Relaxed structures from a DFT study of As on N's site in YAl3N4 (Cm)

They can include metastable forms and reference structures, such as a clean host or a free molecule. Learned potentials proposed many of the starting structures, and made any amorphous part.

A periodic cell (Al54AsN71Y18, charge +1, atomic moments summing to 0.7 μB), relaxed in r2SCAN:
144
Lattice="-6.4205 -3.2708 -10.0826 -5.9223 -11.4476 0.0128 -11.8446 6.5415 0.0256" pbc="T T T"
Y -12.299 -1.604 -10.059
Y -18.35 -9.749 -10.023
Y -24.091 -8.21 -10.043
Y -18.444 -6.568 -9.96
Y -18.327 -3.322 -10.018
N -21.792 -4.866 -8.854
N -12.391 -13.082 -8.771
N -12.209 -9.759 -8.746
N -17.818 -8.162 -8.708
N -12.123 -6.54 -8.743
N -17.893 -4.943 -8.717
N -12.168 -3.261 -8.743
N -18.077 -1.67 -8.696
N -12.17 0.056 -8.723
N -18.193 1.562 -8.718
N -15.355 -9.847 -8.588
N -9.477 -8.18 -8.604
As -21.13 -8.092 -8.566
N -15.267 -6.54 -8.578
N -9.524 -4.903 -8.615
N -15.357 -3.251 -8.575
N -9.576 -1.632 -8.612
N -15.426 -0.023 -8.546
Al -10.508 -9.753 -8.017
Al -16.159 -8.18 -8.013
Al -10.446 -6.543 -7.99
Al -16.18 -4.919 -8.046
Al -10.485 -3.276 -7.982
Al -16.378 -1.669 -7.953
Al -10.466 0.018 -7.969
Al -10.798 -12.818 -7.927
Al -16.587 1.404 -7.869
Al -13.648 -9.839 -7.609
Al -13.558 -6.54 -7.598
Al -7.808 -4.913 -7.618
Al -13.609 -3.249 -7.609
Al -19.565 -1.644 -7.584
Al -7.867 -1.639 -7.623
Al -13.616 0.011 -7.583
Al -18.837 -8.201 -7.213
Al -18.721 -4.899 -7.126
N -13.557 -11.443 -6.608
N -13.53 -8.187 -6.637
N -7.654 -6.559 -6.621
N -13.525 -4.896 -6.64
N -7.679 -3.275 -6.63
N -19.345 -3.248 -6.559
N -13.49 -1.627 -6.635
N -13.376 1.569 -6.511
N -19.21 -6.534 -6.439
N -11.03 -9.819 -6.129
N -16.998 -8.223 -6.085
N -11.058 -6.55 -6.125
N -17.015 -4.859 -6.102
N -11.049 -3.286 -6.118
N -16.929 -1.568 -6.066
N -5.22 -1.58 -6.095
N -10.962 -0.046 -6.082
N -17.056 1.621 -6.048
Al -11.918 -8.191 -5.604
Al -6.065 -6.533 -5.551
Al -11.926 -4.909 -5.601
Al -6.076 -3.252 -5.598
Al -11.897 -1.645 -5.597
Al -11.968 -11.409 -5.543
Al -17.799 -3.127 -5.454
Al -11.847 1.512 -5.44
Al -17.727 -6.573 -5.331
Y -20.962 -6.533 -5.128
Y -15.034 -4.895 -5.056
Y -15.05 1.684 -5.097
Y -9.084 -9.82 -5.048
Y -15.02 -8.235 -5.032
Y -9.152 -6.534 -5.004
Y -9.153 -3.271 -4.992
Y -14.979 -1.56 -5.03
Y -9.068 -0.033 -4.96
N -14.926 -3.244 -3.751
N -8.981 -11.49 -3.722
N -9.012 -8.192 -3.684
N -14.939 -6.565 -3.738
N -14.922 0.095 -3.691
N -14.926 3.311 -3.73
N -12.245 -8.198 -3.59
N -6.381 -6.52 -3.573
N -12.266 -4.903 -3.589
N -9.051 -4.902 -3.643
N -6.353 -3.263 -3.564
N -18.202 -3.246 -3.55
N -9.024 -1.664 -3.607
N -12.249 -1.601 -3.585
N -6.349 0.007 -3.554
N -9.001 1.631 -3.634
N -18.141 -6.567 -3.46
N -12.216 1.634 -3.492
Al -13.193 -6.574 -3.009
Al -13.195 -3.223 -3.011
Al -7.316 -8.157 -2.924
Al -19.136 -4.916 -2.896
Al -7.335 -4.891 -2.933
Al -7.304 -1.645 -2.907
Al -13.228 0.029 -2.92
Al -7.283 1.637 -2.914
Al -13.243 3.264 -2.928
Al -16.437 -3.231 -2.656
Al -10.481 -8.193 -2.561
Al -16.389 -6.57 -2.571
Al -4.553 -3.251 -2.61
Al -16.44 0.049 -2.618
Al -4.541 -0.012 -2.604
Al -10.521 -4.903 -2.52
Al -10.511 -1.635 -2.51
Al -10.469 1.633 -2.514
N -16.32 -4.878 -1.733
N -16.349 -1.608 -1.708
N -10.329 -9.837 -1.598
N -4.464 -4.888 -1.613
N -4.424 -1.63 -1.607
N -10.347 3.285 -1.551
N -10.413 -6.567 -1.547
N -10.462 -3.269 -1.49
N -10.374 0.012 -1.516
N -13.783 -6.553 -1.192
N -13.807 -3.198 -1.22
N -7.867 -8.168 -1.075
N -7.917 -4.903 -1.078
N -13.811 -0.001 -1.075
N -1.88 -0.008 -1.071
N -13.812 3.256 -1.082
N -7.87 -1.638 -1.049
N -7.831 1.65 -1.048
Al -14.643 -4.872 -0.943
Al -14.767 -1.619 -0.666
Al -2.853 -4.913 -0.585
Al -2.811 -1.629 -0.572
Al -8.731 3.283 -0.572
Al -8.711 -9.823 -0.549
Al -8.769 -6.555 -0.549
Al -8.783 -3.267 -0.547
Al -8.727 0.014 -0.536
Y -5.903 -8.143 -0.019
Y -5.981 -4.872 -0.018
Y -5.92 -1.627 0.009
Y -11.895 3.21 0.003

A periodic cell (Al54AsN71Y18, charge +3, atomic moments summing to 0.7 μB), relaxed in r2SCAN:
144
Lattice="-6.4205 -3.2708 -10.0826 -5.9223 -11.4476 0.0128 -11.8446 6.5415 0.0256" pbc="T T T"
Y -12.325 -1.582 -10.056
Y -18.276 -9.72 -9.99
Y -18.271 -6.628 -9.968
Y -18.263 -3.325 -10.017
N -12.181 -9.834 -8.756
N -19.355 -8.184 -8.762
N -12.192 -6.548 -8.761
N -12.211 -13.076 -8.734
As -21.186 -8.185 -8.656
N -18.112 -4.99 -8.671
N -12.196 -3.241 -8.744
N -18.118 -1.656 -8.701
N -12.193 0.092 -8.707
N -18.144 1.602 -8.709
N -15.433 -9.839 -8.646
N -9.523 -8.164 -8.617
N -15.44 -6.529 -8.632
N -9.541 -4.91 -8.622
N -15.451 -3.29 -8.589
N -9.54 -1.633 -8.628
N -21.355 -4.853 -8.52
N -15.435 -0.055 -8.535
Al -10.493 -9.747 -7.995
Al -10.496 -6.547 -8.015
Al -10.493 -3.275 -7.996
Al -16.423 -1.7 -7.95
Al -10.47 -0.01 -7.978
Al -16.388 -4.904 -7.945
Al -10.672 -12.746 -7.823
Al -15.715 -8.189 -7.763
Al -16.605 1.287 -7.799
Al -13.618 -9.907 -7.633
Al -13.617 -6.462 -7.635
Al -7.8 -4.913 -7.622
Al -13.671 -3.251 -7.631
Al -7.793 -1.663 -7.64
Al -19.607 -1.637 -7.588
Al -13.648 0.004 -7.564
Al -19.581 -4.911 -7.542
Al -18.872 -8.187 -7.004
N -13.856 -8.188 -6.744
N -13.551 -4.879 -6.656
N -13.56 -11.477 -6.629
N -7.678 -6.551 -6.619
N -19.475 -3.269 -6.596
N -7.643 -3.275 -6.648
N -13.517 -1.64 -6.628
N -19.351 -6.47 -6.444
N -13.429 1.55 -6.443
N -17.064 -8.184 -6.297
N -11.163 -6.584 -6.159
N -11.14 -9.785 -6.134
N -16.9 -4.835 -6.067
N -11.038 -3.301 -6.131
N -16.991 -1.617 -6.087
N -10.973 -0.069 -6.103
N -5.19 -1.579 -6.042
N -17.066 1.577 -6.016
Al -12.012 -8.188 -5.598
Al -11.945 -4.903 -5.63
Al -6.059 -3.272 -5.587
Al -17.865 -3.233 -5.567
Al -11.91 -1.677 -5.602
Al -11.988 -11.419 -5.525
Al -6.093 -6.583 -5.526
Al -17.808 -6.349 -5.439
Al -11.888 1.428 -5.434
Y -9.225 -6.552 -5.052
Y -9.171 -9.819 -5.042
Y -14.968 -4.873 -4.986
Y -9.128 -3.286 -5.016
Y -15.037 -1.596 -5.038
Y -3.214 -1.639 -5.024
Y -9.075 -0.049 -4.98
Y -15.086 1.64 -5.017
Y -15.188 -8.207 -4.92
N -8.969 -11.448 -3.673
N -9.017 -8.18 -3.707
N -14.89 -6.556 -3.679
N -9.009 -4.938 -3.684
N -14.872 -3.212 -3.676
N -14.89 0.024 -3.658
N -14.887 3.262 -3.672
N -12.256 -8.209 -3.612
N -12.245 -4.906 -3.606
N -18.179 -3.251 -3.565
N -6.319 -3.286 -3.564
N -8.982 -1.679 -3.635
N -12.193 -1.607 -3.584
N -6.338 0 -3.555
N -8.987 1.609 -3.648
N -6.332 -6.563 -3.538
N -18.125 -6.549 -3.525
N -12.168 1.625 -3.505
Al -7.318 -8.177 -2.963
Al -13.144 -6.59 -2.993
Al -7.298 -4.926 -2.951
Al -13.134 -3.202 -2.989
Al -19.114 -4.885 -2.9
Al -7.273 -1.664 -2.918
Al -13.191 -0.003 -2.91
Al -7.277 1.62 -2.918
Al -13.192 3.258 -2.926
Al -10.473 -8.194 -2.572
Al -16.397 -6.556 -2.585
Al -10.491 -4.913 -2.58
Al -4.535 -3.279 -2.584
Al -16.421 -3.219 -2.644
Al -16.386 0.006 -2.561
Al -4.545 -0.008 -2.586
Al -10.467 -1.646 -2.541
Al -10.437 1.605 -2.501
N -16.28 -4.881 -1.743
N -10.355 -9.828 -1.593
N -10.408 -6.551 -1.576
N -4.423 -4.908 -1.599
N -16.258 -1.639 -1.581
N -4.402 -1.638 -1.617
N -10.329 3.286 -1.574
N -10.392 -3.298 -1.547
N -10.341 -0.02 -1.536
N -13.684 -6.587 -1.155
N -7.883 -8.184 -1.103
N -7.876 -4.921 -1.088
N -13.667 -3.208 -1.147
N -7.838 -1.65 -1.057
N -1.863 0.002 -1.062
N -7.839 1.63 -1.053
N -13.767 3.266 -1.074
Al -14.579 -4.886 -1.018
N -13.753 0.004 -1.049
Al -8.733 -9.829 -0.566
Al -8.756 -6.556 -0.608
Al -2.813 -4.907 -0.576
Al -8.736 -3.275 -0.587
Al -14.638 -1.632 -0.593
Al -2.792 -1.633 -0.58
Al -8.71 3.274 -0.581
Al -8.719 -0.015 -0.531
Y -5.95 -8.182 -0.049
Y -17.657 -4.923 0.01
Y -5.944 -4.911 -0.018
Y -5.893 -1.615 -0.005
Y -11.859 3.23 0.007

A periodic cell (Al54AsN71Y18), relaxed in r2SCAN:
144
Lattice="-6.4205 -3.2708 -10.0826 -5.9223 -11.4476 0.0128 -11.8446 6.5415 0.0256" pbc="T T T"
Y -18.372 -9.771 -10.03
Y -24.027 -8.179 -10.003
Y -18.365 -6.583 -10.02
N -12.271 -13.011 -8.739
N -12.163 -9.795 -8.73
N -17.872 -8.183 -8.729
N -12.167 -6.537 -8.74
N -18.095 -4.938 -8.705
N -12.19 -3.25 -8.74
N -18.125 -1.666 -8.722
N -12.178 0.035 -8.725
N -18.21 1.555 -8.729
N -15.357 -9.838 -8.587
As -21.199 -8.186 -8.599
N -9.509 -8.149 -8.624
N -15.359 -6.524 -8.579
N -9.545 -4.896 -8.618
N -21.363 -4.821 -8.572
N -15.439 -3.298 -8.597
N -9.541 -1.627 -8.612
N -15.453 -0.092 -8.572
Al -10.466 -9.755 -7.988
Al -16.225 -8.181 -8.01
Al -10.476 -6.534 -7.994
Al -16.384 -4.928 -7.968
Al -10.491 -3.259 -7.99
Al -16.422 -1.697 -7.984
Al -10.467 0.017 -7.981
Al -10.632 -12.834 -7.909
Al -16.574 1.378 -7.9
Al -13.629 -9.828 -7.607
Al -13.625 -6.524 -7.613
Al -19.572 -4.903 -7.583
Al -7.812 -4.918 -7.629
Al -13.664 -3.267 -7.628
Al -19.602 -1.637 -7.6
Al -7.799 -1.619 -7.63
Al -13.647 -0.009 -7.599
Al -18.97 -8.185 -7.276
N -13.516 -4.892 -6.651
N -7.644 -3.266 -6.656
N -13.544 -11.437 -6.603
N -13.555 -8.174 -6.637
N -7.676 -6.557 -6.622
N -19.467 -3.271 -6.616
N -13.518 -1.644 -6.636
N -19.339 -6.48 -6.531
N -13.418 1.559 -6.531
N -11.04 -9.8 -6.109
N -17.063 -8.184 -6.125
N -11.066 -6.546 -6.131
N -16.912 -4.869 -6.085
N -11.032 -3.273 -6.123
N -16.997 -1.631 -6.11
N -5.176 -1.583 -6.075
N -10.98 -0.033 -6.1
N -17.06 1.577 -6.06
Al -11.94 -8.181 -5.604
Al -6.078 -6.573 -5.567
Al -11.921 -4.899 -5.621
Al -17.857 -3.262 -5.591
Al -6.042 -3.267 -5.617
Al -11.913 -1.641 -5.609
Al -11.953 -11.415 -5.546
Al -17.798 -6.457 -5.487
Al -11.88 1.541 -5.488
Y -15.092 -8.211 -5.067
Y -15.05 -1.583 -5.064
Y -15.065 1.656 -5.09
Y -9.106 -9.821 -5.014
Y -20.95 -6.537 -5.044
Y -9.168 -6.54 -5.012
Y -14.983 -4.886 -5.028
Y -9.123 -3.28 -5.014
Y -9.081 -0.026 -4.986
N -8.967 -11.474 -3.672
N -9.013 -8.177 -3.675
N -14.92 -6.581 -3.743
N -9.02 -4.909 -3.652
N -14.912 -3.211 -3.727
N -14.92 0.049 -3.697
N -8.993 1.647 -3.677
N -14.917 3.266 -3.712
N -12.224 -8.198 -3.585
N -6.351 -6.547 -3.557
N -12.255 -4.901 -3.6
N -18.196 -3.251 -3.579
N -6.332 -3.275 -3.567
N -8.99 -1.665 -3.642
N -12.222 -1.604 -3.591
N -6.334 0.008 -3.551
N -18.159 -6.556 -3.536
N -12.212 1.628 -3.519
Al -13.188 -6.59 -3.016
Al -13.184 -3.211 -3.01
Al -7.311 -8.171 -2.944
Al -19.104 -4.908 -2.888
Al -7.307 -4.908 -2.928
Al -7.282 -1.649 -2.92
Al -13.219 0.015 -2.942
Al -7.285 1.641 -2.937
Al -13.22 3.263 -2.949
Al -16.432 -3.23 -2.651
Al -10.476 -8.187 -2.55
Al -16.407 -6.568 -2.619
Al -4.541 -3.269 -2.6
Al -16.407 0.021 -2.587
Al -4.542 -0.01 -2.593
Al -10.459 1.629 -2.551
Al -10.501 -4.905 -2.541
Al -10.48 -1.639 -2.548
N -16.317 -4.891 -1.753
N -10.326 -9.837 -1.585
N -4.446 -4.902 -1.606
N -16.294 -1.627 -1.612
N -4.406 -1.635 -1.607
N -10.34 0.001 -1.567
N -10.356 3.281 -1.593
N -10.411 -6.553 -1.544
N -10.404 -3.264 -1.534
N -13.778 -6.579 -1.211
N -13.768 -3.218 -1.204
N -7.884 -8.171 -1.087
N -7.885 -4.909 -1.065
N -7.845 -1.645 -1.059
N -13.782 0.007 -1.08
N -7.843 1.638 -1.071
N -13.801 3.266 -1.095
N -1.839 0.001 -1.049
Al -14.635 -4.895 -0.943
Al -2.834 -4.905 -0.584
Al -14.68 -1.626 -0.603
Al -2.787 -1.618 -0.572
Al -8.746 3.269 -0.593
Al -8.709 -9.83 -0.547
Al -8.772 -6.546 -0.549
Al -8.758 -3.265 -0.539
Al -8.725 -0.005 -0.546
Y -5.957 -8.132 -0.03
Y -5.946 -4.894 0.004
Y -5.902 -1.626 0.009
Y -11.858 -0.038 0.022
Y -5.901 1.662 0.009
Y -11.889 3.22 -0.02

A periodic cell (Al27AsN35Y9, charge +2), relaxed in r2SCAN:
72
Lattice="0 -9.8123 0 9.1326 0 5.0285 -8.6343 -4.9061 5.0669" pbc="T T T"
N 0.126 -8.164 1.333
N 0.111 -1.656 1.334
N 0.14 -4.906 1.364
Al 1.844 -4.902 2.112
Al 1.708 -7.852 2.225
Al 1.701 -1.95 2.22
Al -1.356 -8.178 2.485
Al -1.363 -4.906 2.455
Al -1.363 -1.641 2.49
N -1.206 -9.814 3.426
N 4.748 -4.904 3.441
N 4.84 -8.125 3.492
N -1.249 -6.542 3.451
N -1.262 -3.279 3.465
N 4.843 -1.686 3.489
N -4.617 -9.809 3.948
N -4.654 -6.557 3.865
N -4.66 -3.248 3.859
N 1.212 -8.116 4.019
N 1.25 -4.905 3.98
N 1.207 -1.698 4.017
Al -5.544 -4.904 4.08
Al -5.519 -11.429 4.432
Al -5.516 -8.19 4.435
Al 0.377 -9.813 4.482
Al 0.341 -6.512 4.529
Al 6.35 -4.904 4.468
Al 0.335 -3.301 4.532
Al 6.385 -8.062 4.575
Al 6.387 -1.75 4.579
Y -8.582 -11.413 5.041
Y -8.577 -8.213 5.037
Y 3.216 -8.195 4.974
Y -2.775 -6.533 5.05
Y 3.213 -4.908 5.02
Y 3.216 -1.62 4.968
Y -2.796 -13.096 5.062
Y -2.692 -9.814 5.053
N 3.369 -9.817 6.341
N 3.37 -6.571 6.336
N 3.364 -3.242 6.334
N -2.567 -11.459 6.389
N -2.567 -8.164 6.385
N -2.429 -4.913 6.378
N 0.096 -9.813 6.496
N 6.06 -8.178 6.508
N 0.113 -6.566 6.511
As -5.842 -4.9 6.512
N 6.024 -4.905 6.474
N 0.11 -3.249 6.514
N 6.057 -1.636 6.51
N -5.824 -11.372 6.557
N -5.827 -8.244 6.556
Al -0.86 -11.441 7.13
Al 5.064 -9.812 7.112
Al -0.861 -8.184 7.129
Al 5.084 -6.563 7.063
Al -0.706 -4.909 7.092
Al 5.079 -3.247 7.064
Al 1.875 -9.814 7.444
Al 1.863 -6.592 7.414
Al 1.86 -3.223 7.416
Al -4.016 -11.428 7.526
Al -4.017 -8.193 7.52
Al -3.257 -4.905 7.968
N 1.879 -4.909 8.336
N 2.006 -11.434 8.445
N 2.012 -8.193 8.442
N -1.366 -11.418 9.017
N -1.365 -8.206 9.016
N -1.512 -4.907 8.984
Y 0.476 -4.911 10.059

A periodic cell (Al27AsN35Y9, charge +4), relaxed in r2SCAN:
72
Lattice="0 -9.8123 0 9.1326 0 5.0285 -8.6343 -4.9061 5.0669" pbc="T T T"
N -0.208 -7.963 1.168
N 0.101 -4.73 1.404
N 0.191 -1.512 1.387
N 2.603 -6.32 1.463
Al 1.446 -7.738 2.134
Al 1.779 -4.763 2.153
Al 1.764 -1.84 2.235
Al -1.318 -11.379 2.499
Al -1.336 -4.917 2.524
Al -1.415 -8.141 2.575
N 4.3 -8.387 2.696
Al -5.554 -4.832 3.433
N -1.186 -9.78 3.461
N -1.321 -6.521 3.546
N 4.601 -4.932 3.473
N -1.376 -3.214 3.466
N 4.807 -1.635 3.574
N -4.752 -6.52 3.738
N 1.331 -11.457 4.038
N -4.668 -9.874 3.959
N 7.2 -9.801 4.01
N 1.192 -8.102 3.951
N 1.189 -4.86 4.018
Al -5.554 -8.185 4.402
Al 6.275 -4.983 4.397
Al 0.388 -9.798 4.508
Al 0.3 -3.244 4.508
Al -5.664 -11.407 4.59
Al 0.289 -6.524 4.568
Al 6.413 -1.734 4.566
N -5.081 -13.32 4.705
Y 3.267 -8.325 4.764
Al 6.892 -8.161 4.941
Y -2.712 -9.778 5.04
Y -8.393 -14.64 5.069
Y -8.622 -8.056 5.061
Y -2.931 -6.462 5.101
Y 3.111 -4.941 5.125
Y -2.815 -13.127 5.2
Y 3.278 -1.842 5.17
N 3.359 -6.72 6.197
N 3.334 -9.883 6.272
As -5.455 -14.176 6.439
N -2.635 -11.404 6.41
N -2.627 -8.133 6.401
N 6.106 -5.044 6.428
N -2.17 -4.936 6.396
N 0.055 -9.835 6.505
N 0.143 -6.673 6.495
N 0.163 -3.191 6.468
N 6.098 -1.64 6.489
N 6.005 -8.271 6.585
N -5.812 -8.117 6.557
N 3.624 -3.516 6.857
Al 5.459 -3.348 6.855
Al 5.064 -6.674 7.002
Al -0.915 -11.456 7.114
Al 5.006 -9.864 7.135
Al -0.902 -8.201 7.114
Al -0.485 -4.953 7.11
Al 1.848 -6.764 7.335
Al -4.215 -11.364 7.376
Al 1.839 -9.841 7.409
Al 1.784 -13.019 7.476
Al -4.056 -8.16 7.549
Al -3.127 -4.945 7.906
N 1.734 -5.002 8.134
N 1.985 -11.457 8.439
N 1.974 -8.274 8.457
N -1.476 -11.526 9.005
N -1.419 -8.263 9.022
Y 0.475 -11.133 9.993

A periodic cell (Al27AsN35Y9, charge +3, atomic moments summing to 0.6 μB), relaxed in r2SCAN:
72
Lattice="0 -9.8123 0 9.1326 0 5.0285 -8.6343 -4.9061 5.0669" pbc="T T T"
N 0.06 -8.048 1.301
N 0.175 -1.572 1.331
N 0.181 -4.799 1.38
N 2.793 -6.379 1.559
Al 1.858 -4.818 2.139
Al 1.652 -7.822 2.178
Al 1.744 -1.875 2.181
Al -1.295 -11.399 2.469
Al -1.356 -8.156 2.479
Al -1.273 -4.916 2.498
N -1.179 -9.794 3.427
N 4.865 -8.117 3.435
Al -5.544 -4.879 3.395
N -1.31 -3.229 3.441
N -1.285 -6.531 3.491
N 4.685 -4.84 3.486
N 4.799 -1.606 3.523
N -4.668 -6.531 3.727
N -4.63 -9.878 3.947
N 1.24 -8.112 3.977
N 1.238 -4.859 4
N 1.345 -1.641 3.991
Al -5.507 -8.175 4.369
Al 6.36 -4.908 4.374
Al 0.41 -9.79 4.471
Al 6.421 -8.102 4.53
Al 0.329 -6.526 4.519
Al 0.341 -3.246 4.496
Al 6.437 -1.682 4.49
N -5.075 -13.334 4.633
Al -5.63 -11.402 4.635
Y 3.246 -8.313 4.899
Y -2.685 -9.759 5.031
Y 9.092 -6.396 5.011
Y -8.548 -14.636 5.052
Y -2.814 -13.079 5.099
Y -2.859 -6.437 5.073
Y 3.165 -4.937 5.093
Y 3.288 -1.834 5.127
As -5.457 -14.361 6.244
N 3.369 -9.938 6.316
N 3.387 -6.65 6.266
N -2.204 -4.843 6.349
N -2.578 -11.412 6.367
N -2.586 -8.106 6.379
N 6.163 -5.01 6.404
N 0.101 -9.807 6.474
N 6.063 -8.251 6.471
N -5.785 -8.136 6.525
N 0.141 -6.623 6.458
N 0.215 -3.173 6.458
N 6.128 -1.638 6.45
N 3.63 -3.505 6.819
Al 5.459 -3.336 6.795
Al 5.142 -6.666 6.985
Al -0.855 -11.422 7.085
Al 5.066 -9.861 7.105
Al -0.864 -8.172 7.087
Al -0.531 -4.914 7.1
Al 1.829 -6.712 7.338
Al 1.87 -9.853 7.439
Al 1.819 -13.01 7.501
Al -4.016 -11.378 7.539
Al -4.023 -8.128 7.521
Al -3.215 -4.879 7.854
N 1.746 -4.985 8.178
N 2.018 -8.242 8.419
N 1.994 -11.447 8.502
N -1.4 -11.422 8.947
N -1.369 -8.193 8.982
N -1.43 -4.899 8.969
Y 0.557 -8.129 10.056

A periodic cell (Al27AsN35Y9, charge +4), relaxed in HSE06:
72
Lattice="0 -9.8123 0 9.1326 0 5.0285 -8.6343 -4.9061 5.0669" pbc="T T T"
N 0.133 -8.158 1.334
N 0.131 -1.637 1.332
N 0.183 -4.898 1.364
Al 1.864 -4.894 2.109
Al 1.642 -7.794 2.235
Al 1.648 -1.989 2.228
Al -1.325 -11.411 2.495
Al -1.326 -8.201 2.495
Al -1.262 -4.9 2.517
N -1.158 -9.805 3.462
N 4.837 -8.179 3.494
N -1.294 -6.559 3.468
N 4.677 -4.901 3.48
N -1.3 -3.239 3.469
N 4.838 -1.624 3.492
N -4.658 -9.806 3.973
N 7.218 -9.803 3.999
N 1.339 -8.128 4.011
N 1.214 -4.894 3.966
N 1.339 -1.659 4.005
N -4.846 -6.311 4.071
N -4.865 -3.493 4.088
Al 6.329 -4.898 4.429
Al -5.58 -11.442 4.505
Al 0.431 -9.8 4.508
Al -5.575 -8.169 4.499
Al 0.326 -6.547 4.512
Al 0.324 -3.243 4.51
Al 6.427 -8.107 4.561
Al 6.43 -1.688 4.559
Y -2.698 -9.805 5.035
Y -8.465 -4.896 5.048
Y 3.137 -4.894 5.019
Y 3.316 -8.106 5.065
Y 3.314 -1.686 5.06
Y -2.752 -6.459 5.156
Y -2.766 -3.34 5.155
As -5.193 -4.912 5.455
N 3.355 -9.805 6.328
N 0.145 -12.921 6.425
N -2.594 -11.443 6.379
N -2.592 -8.169 6.381
N 0.142 -6.683 6.426
N -2.087 -4.895 6.423
N 0.098 -9.803 6.499
N 6.057 -8.188 6.535
N 6.126 -4.9 6.502
N 6.06 -1.609 6.535
N -5.807 -11.435 6.563
N -5.806 -8.17 6.559
N 3.471 -6.405 6.56
N 3.477 -3.386 6.563
Al 5.298 -6.545 7.043
Al 5.305 -3.253 7.024
Al -0.884 -11.404 7.106
Al 5.042 -9.805 7.144
Al -0.883 -8.204 7.107
Al -0.411 -4.895 7.143
Al 1.749 -12.896 7.384
Al 1.749 -6.712 7.382
Al 1.853 -9.806 7.454
Al -3.992 -11.451 7.556
Al -3.993 -8.162 7.554
Al -3.136 -4.9 7.889
N 1.583 -4.898 8.027
Al 3.449 -4.895 7.97
N 1.989 -11.41 8.476
N 1.991 -8.2 8.473
N -1.409 -11.407 9.002
N -1.406 -8.2 9.004
Y 0.485 -11.407 10.077
Y 0.49 -8.202 10.077

A periodic cell (Al27AsN35Y9, charge +3, net moment 1 μB), relaxed in HSE06:
72
Lattice="0 -9.8123 0 9.1326 0 5.0285 -8.6343 -4.9061 5.0669" pbc="T T T"
Y -0.009 -9.817 0.073
N 0.121 -8.158 1.359
N 0.166 -4.908 1.382
N 0.117 -1.662 1.358
Al 1.862 -4.907 2.128
Al 1.672 -7.851 2.254
Al 1.669 -1.963 2.254
Al -1.344 -8.167 2.522
Al -1.348 -4.91 2.46
Al -1.344 -1.655 2.523
Al 5.355 -9.815 2.993
N 4.766 -4.908 3.419
N -1.225 -9.816 3.464
N -1.271 -6.517 3.496
N -1.274 -3.306 3.5
N 4.878 -8.117 3.568
N 4.879 -1.701 3.571
N -4.644 -6.562 3.831
N -4.644 -3.247 3.83
N -4.599 -9.811 3.95
Al -5.582 -4.906 3.925
N 1.221 -8.123 4.035
N 1.277 -4.905 3.992
N 1.218 -1.688 4.034
Al -5.504 -11.432 4.4
Al -5.504 -8.191 4.4
Al 0.368 -9.812 4.497
Al 0.342 -6.506 4.519
Al 6.367 -4.906 4.455
Al 0.34 -3.307 4.52
Al 6.418 -8.018 4.589
Al 6.421 -1.795 4.592
Y 3.231 -8.201 4.984
Y 3.246 -4.91 5.01
Y 3.228 -1.621 4.983
Y -8.566 -11.411 5.058
Y -2.701 -9.813 5.086
Y -8.566 -8.219 5.056
Y -2.81 -6.48 5.073
Y -2.815 -3.332 5.078
N 3.385 -9.818 6.349
N 3.385 -6.564 6.336
N -3.796 -4.91 6.306
N 3.386 -3.257 6.336
N -2.57 -11.513 6.373
N -2.57 -8.111 6.372
As -5.602 -4.906 6.4
N 0.086 -9.812 6.495
N 6.1 -8.184 6.508
N 0.095 -6.569 6.488
N 6.044 -4.908 6.457
N 0.095 -3.244 6.49
N 6.103 -1.631 6.512
N -5.805 -11.423 6.573
N -5.806 -8.199 6.572
Al 5.118 -6.573 7.045
Al 5.119 -3.243 7.045
Al -0.863 -11.435 7.13
Al 5.092 -9.814 7.108
Al -0.864 -8.189 7.129
Al -0.16 -4.907 7.343
Al 1.891 -12.957 7.385
Al 1.881 -9.816 7.441
Al 1.89 -6.675 7.384
Al -3.993 -11.456 7.546
Al -3.993 -8.172 7.546
N 1.713 -4.91 8.233
N 2.009 -11.427 8.447
N 2.011 -8.206 8.445
N -1.45 -4.906 8.839
N -1.333 -11.403 9.009
N -1.334 -8.222 9.007

A periodic cell (Al27AsN35Y9, charge +2), relaxed in HSE06:
72
Lattice="0 -9.8123 0 9.1326 0 5.0285 -8.6343 -4.9061 5.0669" pbc="T T T"
Y 0.028 -9.814 0.097
N 0.101 -8.141 1.367
N 0.146 -4.907 1.392
N 0.101 -1.675 1.366
Al 1.858 -4.905 2.123
Al 1.725 -7.886 2.208
Al 1.725 -1.922 2.207
Al -1.348 -8.155 2.529
Al -1.361 -4.908 2.475
Al -1.347 -1.661 2.529
Al 5.353 -9.814 2.967
N 4.764 -4.907 3.435
N -1.23 -9.814 3.464
N -1.289 -6.509 3.512
N -1.29 -3.307 3.511
N 4.889 -8.111 3.576
N 4.89 -1.704 3.577
N -4.669 -6.564 3.835
N -4.665 -3.24 3.834
N -4.601 -9.809 3.949
N 1.209 -8.115 4.015
Al -5.587 -4.903 4.026
N 1.267 -4.903 3.995
N 1.208 -1.693 4.015
Al -5.512 -11.424 4.429
Al -5.514 -8.197 4.429
Al 0.37 -9.811 4.48
Al 0.336 -6.508 4.513
Al 6.363 -4.905 4.466
Al 0.336 -3.301 4.513
Al 6.425 -8.025 4.598
Al 6.426 -1.786 4.599
Y 3.218 -8.203 4.96
Y 3.232 -4.909 5.011
Y 3.217 -1.614 4.96
Y -8.567 -11.409 5.069
Y -2.7 -9.813 5.087
Y -8.567 -8.219 5.068
Y -2.842 -6.487 5.087
Y -2.838 -3.326 5.091
N 3.379 -9.816 6.339
N 3.378 -6.576 6.319
N -3.784 -4.907 6.292
N 3.38 -3.242 6.32
N -2.569 -11.502 6.387
N -2.569 -8.124 6.385
N 0.089 -9.811 6.496
N 6.09 -8.18 6.519
N 0.102 -6.57 6.499
As -5.667 -4.904 6.491
N 6.029 -4.906 6.466
N 0.102 -3.241 6.499
N 6.093 -1.631 6.521
N -5.809 -11.379 6.565
N -5.809 -8.242 6.565
Al -0.862 -11.434 7.137
Al 5.084 -9.812 7.108
Al -0.862 -8.188 7.136
Al 5.097 -6.572 7.053
Al 5.1 -3.24 7.053
Al 1.905 -12.958 7.394
Al 1.883 -9.815 7.441
Al 1.904 -6.671 7.395
Al -0.155 -4.906 7.356
Al -4.003 -11.451 7.548
Al -4.003 -8.177 7.547
N 1.727 -4.908 8.239
N 2.01 -11.421 8.453
N 2.01 -8.209 8.452
N -1.439 -4.905 8.855
N -1.333 -11.399 9.018
N -1.333 -8.222 9.017
